Monoclinic Fr2Rb2CuAg3Te4 from first principles

Fr2Rb2CuAg3Te4 was modelled from FrKAg2Te2 (P-3m1; itself a constructed crystal) by replacing K by Rb, then replacing 25% of the Ag by Cu in an ordered pattern.

How was it computed?
Our DFT code relaxed the cell in HSE06, with our DFT code's soft PAW datasets, plane waves to 480 eV, Gaussian smearing of 0.02 eV, and energies, forces and stresses corrected to twice the k-points along each axis by r2SCAN's change. A copy was also relaxed with r2SCAN (our DFT code).

Computing times, on virtual CPUs of a shared AMD EPYC server
Method | k-points | One run
HSE06 (our DFT code) | 3×3×3 | 93 s on 4 CPUs
r2SCAN (our DFT code) | 5×5×5 | 3.4 min on 2 CPUs
r2SCAN+rVV10 (our DFT code) | 5×5×5 | 97 s on 2 CPUs
SCAN+rVV10 (VASP) | 5×5×5 | not given
HSEsol (our DFT code) | 4×4×4 | 96 s on 8 CPUs
One run is the wall time to compute the 12-atom cell from scratch, at fixed geometry with those k-points, plus any analysis of its bands, orbitals and charges, which differs between methods. Semilocal runs correct the energies, forces and stresses of HSE06 (our DFT code) and HSEsol (our DFT code) for a coarse k-mesh, and a single run's time leaves them out.

Spin-orbit coupling is left out of the properties listed below, though the crystal holds Te. The HSE06 k-mesh is coarse, which can put its gap about 0.1 eV off.

What does the calculation predict?
Method | Band gap (eV) | Formation energy (eV/atom) | Volume per atom (Å³)
HSE06 | 1.19 | −0.738 | 36.44
r2SCAN | 0.75 | −0.725 | 35.94

In HSE06 the gap is direct in this ordered cell. PBEsol in our DFT code disagrees on the band gap, giving 0.34 eV.

What is known of its stability?
At 0 K, HSE06 finds no imaginary vibration at the zone centre. Its HSE06 energy of mixing from FrRbAg2Te2 and FrRbCu2Te2 in the P-3m1 structure is +8 meV/atom.

Where are the atoms?
data_Fr2Rb2CuAg3Te4
_symmetry_space_group_name_H-M 'Cm'
_symmetry_Int_Tables_number 8
_cell_length_a 23.664
_cell_length_b 4.768
_cell_length_c 8.272
_cell_angle_alpha 90
_cell_angle_beta 110.45
_cell_angle_gamma 90
loop_
_atom_site_label
_atom_site_fract_x
_atom_site_fract_y
_atom_site_fract_z
Rb1 0.2487 0 0.2498
Rb2 0.7507 0 0.7501
Cu1 0.1319 0 0.4634
Ag1 0.6319 0 0.9674
Ag2 0.8682 0 0.5351
Ag3 0.3679 0 0.0347
Te1 0.3696 0 0.7033
Te2 0.8672 0 0.2007
Te3 0.6317 0 0.3108
Te4 0.1315 0 0.7837
Fr1 0.0015 0 0.0024
Fr2 0.4992 0 0.4985